Relaxed surfaces of MoSb2S (P-1)

Miller indices refer to the conventional cell with roughly a = 6.6 Å, b = 6.5 Å, c = 9.3 Å, alpha = 80.0°, beta = 94.2°, gamma = 90.0°. A slab's termination, or an adsorbate's site, needn't be the most stable one. Unless it was free, the lattice is the bulk crystal's, which may come from another functional.

A (001) slab (4 Mo, 4 S and 8 Sb atoms), relaxed in r2SCAN with the first 6 atoms held:
16
Lattice="6.4601 0 0 0.0022 6.5882 0 0 0 21.2966" pbc="T T F"
Sb 2.688 4.727 5.745
Sb 5.371 4.726 5.756
Sb 2.237 2.149 6.807
Sb 5.826 2.148 6.817
S 0.81 6.153 9.34
S 4.042 6.157 9.335
Sb 2.422 2.889 9.699
Sb 5.656 2.891 9.703
Mo 2.423 5.485 10.918
Mo 5.658 5.485 10.919
Mo 0.809 1.062 11.184
Mo 4.039 1.051 11.191
Sb 4.039 3.673 12.489
Sb 0.811 3.684 12.551
S 2.421 0.417 12.786
S 5.657 0.418 12.787

A (001) slab (4 Mo, 4 S and 8 Sb atoms), relaxed in r2SCAN with the first 10 atoms held:
16
Lattice="6.4601 0 0 0.0022 6.5882 0 0 0 21.2966" pbc="T T F"
S 2.42 0.438 6.028
S 5.659 0.44 6.027
Sb 0.812 3.689 6.267
Sb 4.039 3.681 6.313
Mo 0.81 1.079 7.633
Mo 4.039 1.066 7.623
Mo 2.425 5.493 7.886
Mo 5.657 5.493 7.884
Sb 2.434 2.9 9.157
Sb 5.649 2.905 9.15
S 0.811 6.148 9.48
S 4.042 6.163 9.472
Sb 2.25 2.153 11.988
Sb 5.838 2.156 11.984
Sb 2.704 4.727 13.057
Sb 5.387 4.725 13.065

A (001) slab with H added as an adsorbate (1 H, 4 Mo, 4 S and 8 Sb atoms), relaxed in r2SCAN with the first 6 atoms held:
17
Lattice="6.4601 0 0 0.0022 6.5882 0 0 0 21.2966" pbc="T T F"
Sb 2.688 4.727 5.745
Sb 5.371 4.726 5.756
Sb 2.237 2.149 6.807
Sb 5.826 2.148 6.817
S 0.81 6.153 9.34
S 4.042 6.157 9.335
Sb 2.465 2.892 9.632
Sb 5.612 2.893 9.638
Mo 2.426 5.484 10.919
Mo 5.655 5.485 10.921
Mo 0.81 1.096 11.163
Mo 4.037 1.077 11.162
Sb 0.811 3.693 12.422
Sb 4.04 3.678 12.544
S 2.428 0.435 12.764
S 5.649 0.438 12.763
H 0.805 3.998 14.097

A (001) slab with H added as an adsorbate (1 H, 4 Mo, 4 S and 8 Sb atoms), relaxed in r2SCAN with the first 6 atoms held:
17
Lattice="6.4601 0 0 0.0022 6.5882 0 0 0 21.2966" pbc="T T F"
Sb 2.688 4.727 5.745
Sb 5.371 4.726 5.756
Sb 2.237 2.149 6.807
Sb 5.826 2.148 6.817
S 0.81 6.153 9.34
S 4.042 6.157 9.335
Sb 2.443 2.904 9.671
Sb 5.633 2.906 9.675
Mo 2.421 5.484 10.917
Mo 5.661 5.484 10.919
Mo 0.809 1.075 11.163
Mo 4.038 1.072 11.16
H 0.805 2.483 12.397
Sb 4.038 3.67 12.531
S 2.431 0.442 12.767
S 5.646 0.444 12.768
Sb 0.811 4.203 12.913

A (001) slab with OH added as an adsorbate (1 H, 4 Mo, 1 O, 4 S and 8 Sb atoms), relaxed in r2SCAN with the first 6 atoms held:
18
Lattice="6.4601 0 0 0.0022 6.5882 0 0 0 21.2966" pbc="T T F"
Sb 2.688 4.727 5.745
Sb 5.371 4.726 5.756
Sb 2.237 2.149 6.807
Sb 5.826 2.148 6.817
S 0.81 6.153 9.34
S 4.042 6.157 9.335
Sb 2.392 2.885 9.657
Sb 5.687 2.887 9.659
Mo 2.422 5.485 10.922
Mo 5.659 5.484 10.923
Mo 0.808 1.07 11.172
Mo 4.04 1.069 11.195
Sb 4.04 3.655 12.399
Sb 0.81 3.692 12.544
S 2.412 0.421 12.782
S 5.666 0.419 12.784
O 4.035 3.855 14.358
H 4.025 4.786 14.614

A (001) slab with OH added as an adsorbate (1 H, 4 Mo, 1 O, 4 S and 8 Sb atoms), relaxed in r2SCAN with the first 10 atoms held:
18
Lattice="6.4601 0 0 0.0022 6.5882 0 0 0 21.2966" pbc="T T F"
S 2.42 0.438 6.028
S 5.659 0.44 6.027
Sb 0.812 3.689 6.267
Sb 4.039 3.681 6.313
Mo 0.81 1.079 7.633
Mo 4.039 1.066 7.623
Mo 2.425 5.493 7.886
Mo 5.657 5.493 7.884
Sb 2.434 2.9 9.157
Sb 5.649 2.905 9.15
S 0.81 6.156 9.478
S 4.043 6.153 9.476
Sb 2.324 2.223 12.019
Sb 5.919 2.365 12.056
Sb 2.739 4.999 12.729
Sb 5.56 4.845 13.197
O 2.242 4.894 14.659
H 2.931 4.459 15.173
